Relaxed structures: Cmce CoGe2(201) on Pm-3m PrMg(110)

2 cells of CoGe2(201) on 4 of PrMg(110), with [010] along [1-10]; the film is strained by +0.9% and −1.0% in the plane and +0.2% along its normal. The learned potential PET-MAD placed the film on the substrate, for up to three pairs of terminations. DFT then relaxed up to 6 Å on each side of the interface, with the rest of the substrate held and the rest of the film rigid, and the same atoms of each slab alone.

The interface (24 Co, 48 Ge, 20 Mg and 20 Pr atoms), relaxed in r2SCAN+rVV10:
112
Lattice="0 5.5288 0 -15.6378 0 0 0 0 38.4" pbc="T T F"
Pr -11.729 5.521 7.44
Pr -7.82 5.521 7.44
Pr -3.91 5.521 7.44
Pr -0.001 5.521 7.44
Mg -13.684 2.757 7.458
Mg -9.775 2.757 7.458
Mg -5.866 2.757 7.458
Mg -1.956 2.757 7.458
Mg -13.68 0.003 10.157
Mg -9.771 0.003 10.157
Mg -5.861 0.003 10.157
Mg -1.952 0.003 10.157
Pr -11.729 2.767 10.185
Pr -7.82 2.767 10.185
Pr -3.91 2.767 10.185
Pr -0.001 2.767 10.185
Pr -11.728 0 12.988
Pr -7.819 0 12.988
Pr -3.909 0 12.988
Pr 0 0 12.988
Mg -13.683 2.764 12.988
Mg -9.774 2.764 12.988
Mg -5.864 2.764 12.988
Mg -1.955 2.764 12.988
Pr -11.703 2.761 15.726
Pr -7.776 2.756 15.719
Pr -3.944 2.752 15.673
Pr -0.051 2.758 15.709
Mg -13.704 5.522 15.776
Mg -9.685 5.518 15.86
Mg -5.828 5.517 15.944
Mg -2.067 5.515 15.883
Mg -2.122 2.678 18.438
Mg -5.811 2.748 18.545
Mg -13.717 2.774 18.478
Mg -9.659 2.785 18.473
Pr -11.738 5.523 18.599
Pr -0.028 5.522 18.59
Pr -7.765 5.507 18.806
Pr -3.918 5.484 18.943
Ge -1.656 3.946 20.74
Ge -9.675 1.275 20.784
Co -7.862 2.797 20.812
Ge -13.688 1.433 20.917
Ge -5.869 1.444 20.929
Co -3.852 2.853 20.914
Ge -13.644 4.227 20.929
Ge -5.904 4.175 20.927
Ge -2.112 1.173 21.104
Ge -9.968 3.977 21.069
Co -0.003 0.038 21.211
Co -11.706 0.108 21.23
Ge -3.601 4.777 22.393
Ge -11.398 2.052 22.534
Co -2.084 2.873 22.844
Co -9.832 0.101 22.904
Co -5.842 0.072 22.916
Ge -7.836 1.451 22.898
Ge -7.868 4.2 22.858
Ge -0.038 1.529 22.973
Co -13.623 2.843 22.951
Ge -0.015 4.14 23.025
Ge -4.31 1.998 23.178
Ge -12.103 4.74 23.324
Ge -13.391 0.963 24.535
Ge -5.581 3.71 24.479
Co -4.065 0.089 24.71
Ge -2.08 1.478 24.844
Co -11.87 2.852 24.769
Co -0.034 0.101 24.907
Ge -9.858 1.487 24.869
Co -7.832 2.853 24.895
Ge -9.849 4.237 24.865
Ge -2.083 4.254 24.852
Ge -6.316 0.954 25.182
Ge -14.12 3.728 25.219
Ge -15.409 1.975 26.427
Ge -7.59 4.739 26.427
Co -13.888 0.064 26.745
Co -6.069 2.829 26.745
Co -9.889 0.074 26.842
Ge -11.875 1.429 26.787
Ge -4.064 1.445 26.786
Co -2.071 2.839 26.842
Ge -11.883 4.209 26.786
Ge -4.056 4.194 26.787
Ge -8.347 1.981 27.125
Ge -0.528 4.745 27.125
Ge -1.8 0.943 28.403
Ge -9.619 3.708 28.403
Co -8.099 0.086 28.599
Co -0.28 2.85 28.599
Co -4.097 0.067 28.716
Ge -13.92 1.503 28.723
Co -11.915 2.831 28.716
Ge -6.101 4.267 28.723
Ge -6.102 1.46 28.756
Ge -13.921 4.225 28.756
Ge -10.314 0.897 29.147
Ge -2.495 3.661 29.147
Co -2.28 0.065 30.513
Ge -3.959 1.753 30.453
Co -10.099 2.829 30.513
Ge -11.778 4.518 30.453
Co -13.925 0.137 30.614
Co -6.106 2.901 30.614
Ge -8.074 1.46 30.721
Ge -0.296 1.471 30.684
Ge -8.115 4.236 30.684
Ge -0.255 4.225 30.721
Ge -12.109 1.595 30.942
Ge -4.29 4.359 30.942

The strained slab of Cmce CoGe2(201) alone (24 Co and 48 Ge atoms), relaxed in r2SCAN+rVV10:
72
Lattice="0 5.5288 0 -15.6378 0 0 0 0 24" pbc="T T F"
Ge -9.658 1.238 6.845
Ge -1.839 4.003 6.845
Ge -13.764 1.461 7.123
Ge -5.945 4.225 7.123
Co -0.103 0.029 7.174
Ge -5.894 1.476 7.158
Co -7.922 2.793 7.174
Ge -13.713 4.24 7.158
Co -11.722 0.096 7.257
Co -3.902 2.861 7.257
Ge -2.243 1.149 7.371
Ge -10.061 3.914 7.371
Ge -11.482 2.034 8.62
Ge -3.663 4.799 8.62
Co -9.923 0.123 9.086
Ge -7.891 1.435 9.101
Ge -0.085 1.479 9.069
Co -2.104 2.888 9.086
Ge -7.904 4.243 9.069
Ge -0.072 4.2 9.101
Co -5.884 0.083 9.221
Co -13.703 2.847 9.221
Ge -4.36 1.99 9.405
Ge -12.179 4.755 9.405
Ge -13.441 0.949 10.695
Ge -5.622 3.714 10.695
Co -4.08 0.087 10.935
Co -11.899 2.851 10.935
Ge -9.915 1.498 11.042
Ge -2.088 1.479 11.029
Ge -9.906 4.243 11.029
Ge -2.096 4.263 11.042
Co -0.07 0.097 11.084
Co -7.889 2.861 11.084
Ge -6.37 0.963 11.392
Ge -14.189 3.728 11.393
Ge -15.456 1.97 12.606
Ge -7.637 4.735 12.606
Co -13.935 0.06 12.924
Co -6.116 2.824 12.924
Co -9.936 0.07 13.021
Ge -11.922 1.425 12.966
Ge -4.111 1.44 12.965
Co -2.117 2.834 13.021
Ge -11.93 4.204 12.965
Ge -4.103 4.189 12.966
Ge -8.394 1.976 13.305
Ge -0.575 4.741 13.305
Ge -1.847 0.939 14.582
Ge -9.666 3.703 14.582
Co -8.146 0.081 14.778
Co -0.327 2.845 14.778
Co -4.144 0.062 14.895
Ge -13.967 1.498 14.902
Ge -6.149 1.455 14.935
Co -11.962 2.827 14.895
Ge -13.968 4.22 14.935
Ge -6.148 4.263 14.902
Ge -10.361 0.892 15.326
Ge -2.542 3.656 15.326
Ge -4.006 1.748 16.632
Ge -11.825 4.513 16.632
Co -2.327 0.06 16.693
Co -10.146 2.825 16.693
Co -13.971 0.132 16.793
Co -6.152 2.896 16.793
Ge -8.121 1.456 16.9
Ge -0.343 1.466 16.863
Ge -8.162 4.231 16.863
Ge -0.302 4.22 16.9
Ge -12.156 1.59 17.122
Ge -4.337 4.354 17.122
